Relaxed structures from a DFT study of interstitial Ni at the threading mixed (a+c) dislocation in GaN (P63mc)

They can include metastable forms and reference structures, such as a clean host or a free molecule. Learned potentials proposed many of the starting structures, and made any amorphous part.

The defect in the dipole's cell (Ga336N336Ni, charge +1, net moment 1 μB), relaxed in r2SCAN:
673
Lattice="19.2073 -19.3712 2.4399 18.9034 19.3712 -3.2153 0 0 10.3674" pbc="T T T"
N 13.721 12.071 -2.044
N 21.718 9.22 -1.773
N 16.97 11.992 -1.82
N 23.349 12 -1.791
N 20.185 11.986 -1.738
N 15.488 14.838 -1.729
N 18.748 14.767 -1.624
N 21.938 14.766 -1.622
Ga 28.035 7.47 -1.528
Ga 13.687 10.156 -1.499
Ga 15.301 7.285 -1.358
Ga 26.453 10.176 -1.383
N 20.641 17.538 -1.414
N 17.46 17.568 -1.415
Ga 26.608 4.733 -1.154
Ga 24.911 7.436 -1.216
Ga 16.907 10.113 -1.241
Ga 23.306 10.166 -1.181
Ga 15.361 12.94 -1.245
Ga 24.948 12.924 -1.186
Ga 18.552 7.349 -1.131
Ga 21.757 7.395 -1.089
Ga 20.125 10.134 -1.135
Ga 18.594 12.897 -1.094
Ga 21.79 12.911 -1.077
Ga 23.496 4.663 -0.958
Ga 17.176 15.696 -0.961
Ga 20.328 4.616 -0.921
Ga 20.381 15.674 -0.917
Ga 28.572 2.1 -0.812
Ga 22.282 1.875 -0.656
Ga 25.425 1.945 -0.734
Ga 19.096 18.451 -0.695
Ga 35.347 0.961 -0.622
Ga 32.23 1.221 -0.603
Ga 19.13 1.827 -0.637
Ga 27.257 -0.738 -0.436
N 32.559 4.766 -0.41
N 7.085 4.647 -0.271
Ga 12.851 0.541 -0.129
Ga 34.166 3.768 -0.128
N 10.361 4.58 -0.098
Ga 9.886 0.846 0.034
Ga 6.739 0.917 0.045
N 8.869 7.405 -0.044
Ga 3.576 0.923 0.059
N 10.534 10.231 0.145
Ga 29.408 -3.524 0.179
N 29.55 4.818 0.239
N 31.287 -4.367 0.261
Ga 16.786 -3.797 0.301
Ga 5.448 3.699 0.269
Ga 8.659 3.667 0.341
N 12.125 7.326 0.25
N 13.733 4.404 0.423
N 27.979 7.486 0.41
Ga 7.214 6.473 0.464
N 13.738 10.165 0.472
Ga 11.933 3.575 0.569
N 15.335 7.276 0.614
N 26.409 10.194 0.56
N 12.206 -4.766 0.713
Ga 31.18 4.088 0.687
Ga 10.432 6.414 0.661
N 24.889 7.431 0.729
N 16.93 10.116 0.724
N 15.404 12.959 0.723
Ga 15.399 -6.584 0.817
Ga 31.283 -6.268 0.826
N 26.584 4.711 0.787
N 18.569 7.329 0.831
N 20.123 10.137 0.822
N 23.283 10.175 0.769
N 24.903 12.955 0.762
N 10.648 -7.429 0.869
N 17.124 4.503 0.927
Ga 29.606 6.629 0.858
N 21.757 7.384 0.864
Ga 12.089 9.202 0.911
N 18.594 12.916 0.864
N 21.764 12.933 0.876
N 33.47 -1.674 1.019
N 20.353 4.586 1.038
N 23.504 4.643 0.991
Ga 13.679 6.285 1.043
Ga 28.021 9.29 1.043
N 17.184 15.729 0.997
N 20.353 15.709 1.038
N 28.634 2.038 1.127
N 7.557 -7.378 1.227
Ga 13.848 -4.054 1.173
N 25.448 1.926 1.222
Ga 15.297 9.157 1.227
Ga 13.747 12.012 1.155
Ga 12.281 -6.576 1.32
N 9.231 -4.659 1.259
Ga 33.102 -3.554 1.313
N 30.298 -0.448 1.33
N 35.358 1.021 1.338
N 32.253 1.348 1.319
N 16.003 1.642 1.344
N 19.156 1.784 1.321
N 22.31 1.846 1.3
Ga 26.499 6.553 1.292
Ga 24.883 9.261 1.332
N 19.063 18.495 1.258
Ga 28.18 3.864 1.376
Ga 16.959 6.393 1.415
Ga 18.525 9.193 1.423
Ga 16.969 11.966 1.397
Ga 23.354 11.998 1.443
Ga 10.697 -9.229 1.482
N 6.17 -4.6 1.496
N 27.198 -0.717 1.477
Ga 20.191 6.452 1.548
Ga 23.366 6.496 1.507
Ga 21.725 9.231 1.458
Ga 20.18 11.975 1.489
Ga 15.544 14.786 1.476
N 11.203 -1.98 1.557
N 21.051 -0.957 1.637
N 24.184 -0.903 1.589
Ga 15.588 3.515 1.579
Ga 18.749 14.742 1.597
Ga 21.929 14.75 1.607
N 8.064 -1.843 1.683
N 14.757 -1.365 1.693
N 17.888 -1.053 1.707
Ga 18.8 3.654 1.736
Ga 25.11 3.772 1.655
Ga 9.17 -6.496 1.77
Ga 10.835 -3.817 1.841
N 4.905 -1.826 1.767
Ga 35.144 -0.866 1.762
N 12.831 0.573 1.8
Ga 21.983 3.709 1.752
N 34.143 3.861 1.806
Ga 17.462 17.534 1.812
Ga 20.625 17.516 1.813
N 22.974 -3.703 1.909
N 26.082 -3.638 1.901
Ga 32.101 -0.583 1.856
N 19.849 -3.747 1.998
N 29.116 -3.348 2.049
N 3.6 0.947 2.014
N 6.763 0.946 1.999
N 9.9 0.888 1.985
Ga 23.938 0.972 2.01
Ga 27.09 1.13 1.951
Ga 30.371 1.517 1.998
N 23.07 -14.725 2.127
Ga 7.776 -3.701 2.132
Ga 28.872 -1.419 2.08
Ga 17.658 0.834 2.092
Ga 20.787 0.917 2.057
Ga 33.861 2.009 2.135
N 19.897 -14.725 2.189
N 21.615 -6.489 2.171
N 24.807 -6.455 2.156
N 16.761 -3.881 2.238
Ga 14.652 0.58 2.242
N 5.474 3.725 2.227
N 21.628 -11.983 2.265
N 24.829 -11.971 2.256
N 20.09 -9.252 2.346
N 23.267 -9.229 2.253
N 26.485 -9.205 2.326
N 28.04 -6.423 2.299
Ga 4.645 -3.685 2.261
Ga 25.81 -1.752 2.321
N 8.69 3.704 2.303
N 16.772 -14.67 2.371
N 18.47 -11.976 2.419
N 18.47 -6.541 2.355
Ga 19.532 -1.881 2.42
Ga 22.673 -1.831 2.35
Ga 12.878 -1.396 2.399
Ga 9.71 -0.998 2.384
N 7.238 6.495 2.424
Ga 19.617 -18.454 2.535
Ga 16.382 -2.035 2.52
Ga 3.359 -0.919 2.499
Ga 6.529 -0.925 2.455
N 11.965 3.601 2.527
N 31.06 3.77 2.504
N 16.936 -9.26 2.602
Ga 24.575 -4.581 2.639
Ga 27.669 -4.551 2.592
N 10.468 6.433 2.627
Ga 21.478 -15.684 2.727
N 15.332 -11.942 2.731
Ga 21.454 -4.624 2.667
Ga 11.566 1.703 2.718
Ga 2.052 1.848 2.74
Ga 8.39 1.822 2.731
Ga 5.219 1.855 2.718
Ga 18.337 -15.681 2.834
Ga 23.227 -7.376 2.829
N 15.341 -6.56 2.755
N 31.384 -6.271 2.832
Ga 18.373 -4.686 2.841
Ga 32.678 4.693 2.834
N 29.545 6.561 2.793
Ga 20.061 -12.922 2.935
Ga 23.223 -12.909 2.854
Ga 21.694 -10.156 2.93
Ga 24.87 -10.131 2.913
Ga 20.082 -7.415 2.935
Ga 26.426 -7.344 2.903
N 12.13 9.194 2.883
N 13.79 -9.238 2.992
N 13.727 -3.776 2.991
Ga 7.104 4.618 2.95
N 13.74 6.294 3.021
N 27.974 9.258 2.983
Ga 18.55 -10.168 3.104
Ga 28.09 -10.106 3.057
Ga 10.364 4.532 3.114
N 13.794 12.001 3.125
Ga 16.937 -12.893 3.162
N 12.206 -11.889 3.175
Ga 16.966 -7.442 3.218
Ga 29.695 -7.249 3.201
N 26.45 6.501 3.236
Ga 8.856 7.383 3.171
N 15.336 9.146 3.197
N 12.218 -6.523 3.259
Ga 15.314 -4.721 3.315
N 33.188 -3.538 3.285
N 28.096 3.754 3.317
N 24.859 9.24 3.277
Ga 10.502 10.195 3.349
Ga 15.414 -10.144 3.428
N 10.641 -9.2 3.423
N 16.989 6.371 3.381
N 18.545 9.185 3.384
N 21.723 9.217 3.41
N 17.003 11.969 3.362
N 20.199 11.978 3.445
N 23.354 11.998 3.393
N 15.637 14.801 3.444
N 15.539 3.519 3.521
Ga 29.681 4.771 3.464
N 20.187 6.426 3.504
N 23.339 6.46 3.457
Ga 12.085 7.291 3.459
Ga 13.829 -12.803 3.567
N 25.059 3.71 3.601
N 18.797 14.756 3.557
N 21.956 14.763 3.56
Ga 13.842 -7.441 3.654
N 9.111 -6.456 3.712
Ga 31.611 -4.542 3.719
N 35.134 -0.822 3.713
N 18.767 3.621 3.695
N 21.943 3.663 3.706
Ga 13.764 4.413 3.657
Ga 28.038 7.468 3.652
Ga 13.715 10.116 3.694
Ga 12.27 -10.098 3.849
N 10.74 -3.734 3.776
N 32.128 -0.581 3.779
Ga 15.31 7.271 3.829
Ga 26.454 10.175 3.8
N 20.656 17.537 3.77
N 17.497 17.561 3.772
N 27.063 1.056 3.915
N 30.319 1.359 3.949
Ga 16.921 10.098 3.945
Ga 15.408 12.916 3.94
Ga 12.353 -4.722 3.96
Ni 29.126 -3.343 4.025
N 28.859 -1.437 3.965
N 17.616 0.791 4.042
N 20.745 0.866 4.012
N 23.898 0.916 3.969
Ga 26.615 4.731 4.028
Ga 24.913 7.435 3.968
Ga 20.131 10.129 4.05
Ga 23.309 10.164 4.003
Ga 24.951 12.924 3.997
Ga 10.714 -7.408 4.114
N 7.71 -3.652 4.077
N 33.836 2.082 4.092
Ga 17.085 4.549 4.143
Ga 18.557 7.342 4.054
Ga 21.759 7.393 4.096
Ga 18.613 12.89 4.089
Ga 21.797 12.909 4.107
N 4.595 -3.645 4.211
N 14.616 0.55 4.175
Ga 23.499 4.665 4.229
Ga 17.246 15.684 4.234
N 22.647 -1.883 4.306
N 25.81 -1.821 4.282
Ga 33.504 -1.735 4.26
N 12.826 -1.324 4.335
N 9.652 -0.945 4.343
Ga 20.331 4.615 4.264
Ga 20.405 15.672 4.269
N 19.494 -1.936 4.374
N 6.473 -0.877 4.41
Ga 28.617 2.095 4.366
N 19.636 -18.422 4.49
Ga 7.584 -7.376 4.468
Ga 9.262 -4.684 4.503
N 16.385 -2.113 4.47
N 3.311 -0.877 4.453
Ga 19.134 1.826 4.548
Ga 22.289 1.876 4.529
Ga 25.433 1.955 4.462
Ga 19.114 18.45 4.491
N 21.43 -4.662 4.619
N 24.619 -4.609 4.599
N 27.843 -4.58 4.642
Ga 30.353 -0.575 4.568
Ga 35.348 0.964 4.559
Ga 32.194 1.25 4.557
Ga 15.984 1.715 4.568
N 21.496 -15.66 4.68
Ga 6.167 -4.616 4.732
N 11.504 1.788 4.675
N 2.003 1.889 4.693
N 5.175 1.895 4.673
N 8.351 1.871 4.687
N 18.342 -15.647 4.783
N 23.235 -12.889 4.808
N 23.221 -7.385 4.783
N 18.307 -4.741 4.785
Ga 11.153 -2.068 4.791
Ga 24.193 -0.872 4.819
Ga 27.306 -0.729 4.767
N 32.605 4.82 4.766
N 20.056 -12.904 4.884
N 21.685 -10.151 4.88
N 24.885 -10.119 4.87
N 20.045 -7.431 4.882
N 26.465 -7.338 4.864
Ga 8.035 -1.877 4.91
Ga 14.733 -1.282 4.932
Ga 17.875 -0.992 4.93
Ga 21.042 -0.919 4.866
N 7.085 4.644 4.912
N 18.518 -10.164 5.048
N 28.122 -10.104 5.023
Ga 4.882 -1.848 4.995
N 16.91 -12.865 5.103
Ga 22.989 -3.668 5.145
Ga 12.852 0.54 5.055
Ga 34.178 3.779 5.051
N 10.362 4.576 5.086
N 8.867 7.395 5.138
Ga 18.101 -17.511 5.247
N 16.902 -7.47 5.16
N 29.767 -7.262 5.178
Ga 19.85 -3.707 5.233
Ga 26.198 -3.62 5.156
Ga 9.887 0.845 5.218
Ga 3.577 0.923 5.243
Ga 6.74 0.917 5.229
N 15.201 -4.81 5.252
N 10.535 10.194 5.321
Ga 19.956 -14.757 5.423
Ga 23.109 -14.75 5.356
N 15.36 -10.158 5.368
Ga 21.622 -6.461 5.402
Ga 24.804 -6.428 5.375
N 29.526 4.84 5.408
N 12.128 7.316 5.434
N 13.764 -12.839 5.504
Ga 21.662 -11.991 5.498
Ga 24.84 -11.976 5.482
Ga 23.277 -9.214 5.483
Ga 26.479 -9.19 5.548
Ga 28.049 -6.353 5.543
Ga 16.79 -3.796 5.485
Ga 5.449 3.698 5.453
Ga 8.659 3.666 5.524
Ga 16.862 -14.708 5.615
Ga 20.12 -9.239 5.583
N 13.769 -7.475 5.593
Ga 18.496 -6.509 5.595
N 31.788 -4.528 5.648
N 13.736 4.399 5.609
Ga 7.213 6.469 5.647
N 27.971 7.493 5.593
Ga 18.528 -11.987 5.658
N 13.743 10.152 5.665
N 26.406 10.197 5.744
N 12.208 -10.128 5.788
Ga 16.988 -9.264 5.843
Ga 11.934 3.573 5.753
Ga 31.192 4.214 5.801
Ga 10.432 6.41 5.845
N 15.339 7.271 5.801
N 12.207 -4.765 5.897
N 24.891 7.427 5.913
N 16.931 10.112 5.91
N 15.397 12.949 5.906
N 24.902 12.956 5.946
Ga 15.405 -11.968 5.969
Ga 15.401 -6.583 6
Ga 30.318 -3.357 5.982
N 26.589 4.7 5.971
Ga 29.596 6.647 6.039
N 18.572 7.327 6.016
N 21.761 7.379 6.049
N 20.124 10.135 6.006
N 23.284 10.173 5.953
N 18.591 12.914 6.048
N 10.649 -7.428 6.052
Ga 31.387 -6.407 6.086
N 17.128 4.501 6.112
Ga 12.093 9.19 6.095
N 21.763 12.933 6.06
Ga 13.849 -9.262 6.236
N 33.555 -1.694 6.216
N 20.36 4.582 6.223
N 23.519 4.63 6.179
Ga 13.681 6.281 6.227
Ga 28.018 9.296 6.227
N 17.164 15.719 6.193
N 20.346 15.707 6.224
N 30.485 -1.383 6.337
N 28.724 2.012 6.33
Ga 12.277 -11.92 6.417
N 7.56 -7.378 6.41
N 9.234 -4.659 6.443
Ga 13.849 -4.054 6.356
N 25.51 1.885 6.42
Ga 15.296 9.155 6.413
Ga 13.73 12.017 6.351
N 19.053 18.492 6.445
Ga 12.282 -6.575 6.503
N 35.356 1.01 6.518
N 32.16 1.225 6.515
N 16.009 1.641 6.528
N 19.167 1.782 6.507
N 22.334 1.838 6.487
Ga 26.499 6.547 6.476
Ga 24.883 9.259 6.515
Ga 33.337 -3.588 6.562
Ga 28.181 3.848 6.55
Ga 16.961 6.392 6.6
Ga 18.526 9.192 6.608
Ga 21.726 9.228 6.642
Ga 16.963 11.968 6.581
Ga 23.353 11.998 6.627
Ga 10.697 -9.228 6.665
N 6.177 -4.601 6.679
N 11.206 -1.979 6.741
N 27.416 -0.85 6.734
Ga 20.194 6.45 6.732
Ga 23.371 6.488 6.691
Ga 20.178 11.975 6.673
Ga 15.499 14.778 6.674
N 21.078 -0.961 6.822
N 24.245 -0.917 6.773
Ga 15.589 3.514 6.761
Ga 25.128 3.745 6.84
Ga 18.738 14.74 6.784
Ga 21.925 14.75 6.792
N 8.067 -1.843 6.867
N 14.763 -1.363 6.877
N 17.9 -1.054 6.891
Ga 18.805 3.652 6.92
Ga 21.992 3.703 6.935
Ga 9.172 -6.495 6.953
Ga 10.837 -3.816 7.025
N 4.912 -1.826 6.95
Ga 35.179 -0.874 6.951
Ga 32.088 -0.68 7.045
N 12.834 0.574 6.984
N 34.12 3.816 6.984
Ga 17.445 17.53 6.995
Ga 20.618 17.515 6.998
N 23.035 -3.706 7.099
N 26.282 -3.679 7.125
Ga 27.186 1.055 7.126
N 18.049 -17.461 7.201
N 19.873 -3.746 7.183
N 3.602 0.947 7.198
N 6.764 0.946 7.183
N 9.902 0.889 7.169
Ga 20.802 0.914 7.241
Ga 23.971 0.959 7.195
N 23.072 -14.725 7.31
N 24.821 -6.461 7.332
Ga 7.779 -3.701 7.316
Ga 17.665 0.833 7.275
Ga 30.493 1.919 7.294
Ga 33.836 1.953 7.298
N 19.902 -14.723 7.372
N 21.631 -11.981 7.449
N 24.829 -11.972 7.439
N 23.271 -9.225 7.437
N 21.625 -6.486 7.353
N 16.772 -3.879 7.421
Ga 4.654 -3.685 7.445
Ga 14.655 0.58 7.426
N 5.473 3.725 7.411
N 20.095 -9.247 7.53
N 26.489 -9.211 7.508
N 18.477 -6.536 7.538
N 28.067 -6.442 7.512
Ga 22.71 -1.834 7.534
Ga 25.878 -1.788 7.489
Ga 28.996 -1.743 7.549
N 8.69 3.705 7.487
N 16.786 -14.66 7.559
N 18.477 -11.97 7.603
Ga 19.549 -1.881 7.602
Ga 12.881 -1.396 7.583
Ga 9.713 -0.997 7.568
Ga 6.533 -0.924 7.639
N 31.048 3.799 7.62
N 7.236 6.493 7.608
Ga 19.618 -18.452 7.718
N 29.657 -3.723 7.708
Ga 16.389 -2.033 7.703
Ga 3.367 -0.919 7.684
N 11.965 3.603 7.711
N 16.943 -9.251 7.785
Ga 21.488 -4.62 7.848
Ga 24.672 -4.583 7.807
N 10.467 6.435 7.811
Ga 21.48 -15.684 7.91
N 15.349 -11.922 7.912
N 15.344 -6.556 7.939
Ga 11.567 1.703 7.901
Ga 2.052 1.848 7.924
Ga 8.391 1.823 7.915
Ga 5.22 1.855 7.902
Ga 18.343 -15.68 8.018
Ga 23.223 -12.909 8.037
Ga 23.237 -7.369 8.012
N 31.383 -6.361 8.032
Ga 18.387 -4.681 8.023
Ga 27.944 -4.57 7.99
Ga 32.693 4.673 8.03
N 29.545 6.558 7.976
Ga 20.065 -12.92 8.118
Ga 21.697 -10.154 8.113
Ga 24.872 -10.131 8.095
Ga 20.089 -7.409 8.117
Ga 26.434 -7.345 8.071
Ga 7.104 4.617 8.134
N 12.12 9.2 8.068
Ga 28.087 -10.12 8.241
N 13.793 -9.233 8.176
N 13.731 -3.774 8.174
N 13.736 6.299 8.205
N 27.973 9.257 8.167
Ga 16.944 -12.886 8.346
Ga 18.555 -10.163 8.287
Ga 10.363 4.534 8.298
N 12.209 -11.883 8.361
Ga 16.972 -7.435 8.402
Ga 29.696 -7.303 8.382
N 12.219 -6.52 8.443
N 26.449 6.5 8.419
Ga 8.853 7.382 8.355
N 15.315 9.17 8.384
Ga 15.32 -4.717 8.497
N 33.157 -3.561 8.492
N 28.095 3.755 8.493
N 24.857 9.241 8.461
Ga 10.493 10.197 8.538
Ga 15.422 -10.13 8.612
N 10.64 -9.197 8.606
N 16.982 6.38 8.565
N 23.337 6.459 8.64
Ga 12.082 7.297 8.643
N 18.534 9.194 8.568
Ga 31.396 -4.477 8.683
N 15.536 3.522 8.704
Ga 29.665 4.789 8.677
N 20.182 6.429 8.688
Ga 13.851 -12.764 8.753
Ga 13.844 -7.436 8.838
N 25.059 3.702 8.783
Ga 13.762 4.416 8.84
N 9.11 -6.455 8.896
N 35.109 -0.828 8.904
N 18.764 3.623 8.878
N 21.94 3.662 8.888
Ga 12.271 -10.09 9.032
N 10.74 -3.733 8.96
N 32.063 -0.596 8.973
Ga 12.356 -4.72 9.143
N 23.889 0.908 9.149
N 27.059 1.022 9.068
N 30.299 1.396 9.115
N 17.613 0.79 9.224
N 20.74 0.864 9.193
N 33.84 2.069 9.244
Ga 10.714 -7.405 9.297
N 7.709 -3.651 9.261
Ga 17.081 4.554 9.324
N 4.593 -3.645 9.396
N 25.779 -1.84 9.434
Ga 33.463 -1.753 9.427
N 14.615 0.551 9.359
N 22.635 -1.889 9.486
N 28.897 -1.687 9.462
N 12.825 -1.323 9.518
N 9.651 -0.945 9.527
N 19.487 -1.939 9.556
N 3.307 -0.877 9.638
N 6.471 -0.877 9.595
N 19.636 -18.422 9.674
Ga 7.582 -7.374 9.652
Ga 9.262 -4.683 9.687
N 16.382 -2.115 9.653
N 21.42 -4.668 9.798
N 24.601 -4.625 9.761
Ga 30.294 -0.482 9.795
Ga 15.982 1.716 9.751
N 21.493 -15.66 9.864
Ga 6.165 -4.615 9.916
N 27.849 -4.564 9.947
N 11.503 1.789 9.859
N 2.001 1.888 9.877
N 5.174 1.896 9.857
N 8.35 1.872 9.871
N 18.337 -15.651 9.967
N 23.231 -12.892 9.991
N 23.211 -7.39 9.967
N 26.431 -7.356 10.035
N 18.302 -4.745 9.967
Ga 11.152 -2.067 9.975
Ga 21.034 -0.921 10.048
Ga 24.177 -0.877 10.002
N 20.051 -12.907 10.068
N 21.679 -10.155 10.064
N 24.877 -10.126 10.053
N 20.038 -7.436 10.065
Ga 8.034 -1.877 10.094
Ga 14.731 -1.282 10.115
Ga 17.871 -0.993 10.113
N 18.512 -10.171 10.232
N 28.114 -10.107 10.209
Ga 4.879 -1.848 10.179
N 16.899 -12.882 10.288
N 16.897 -7.475 10.345
Ga 22.978 -3.675 10.319
Ga 26.145 -3.615 10.318
Ga 18.098 -17.514 10.432
N 29.724 -7.284 10.356
N 15.198 -4.812 10.434
Ga 19.845 -3.709 10.415
Ga 23.107 -14.752 10.54
Ga 19.951 -14.76 10.608
N 15.355 -10.168 10.553
Ga 21.614 -6.464 10.586
Ga 24.788 -6.431 10.561
N 13.757 -12.862 10.692
Ga 21.658 -11.994 10.682
Ga 24.837 -11.981 10.666
Ga 23.271 -9.218 10.666
Ga 26.467 -9.201 10.73
Ga 28.007 -6.412 10.707
Ga 16.847 -14.729 10.795
Ga 18.52 -11.996 10.842
Ga 20.115 -9.244 10.766
N 13.767 -7.477 10.777
Ga 18.491 -6.512 10.779
N 12.207 -10.132 10.971
Ga 16.984 -9.27 11.028
Ga 15.401 -11.978 11.159
Ga 13.848 -9.264 11.42
Ga 12.277 -11.922 11.604
N 18.047 -17.465 12.385
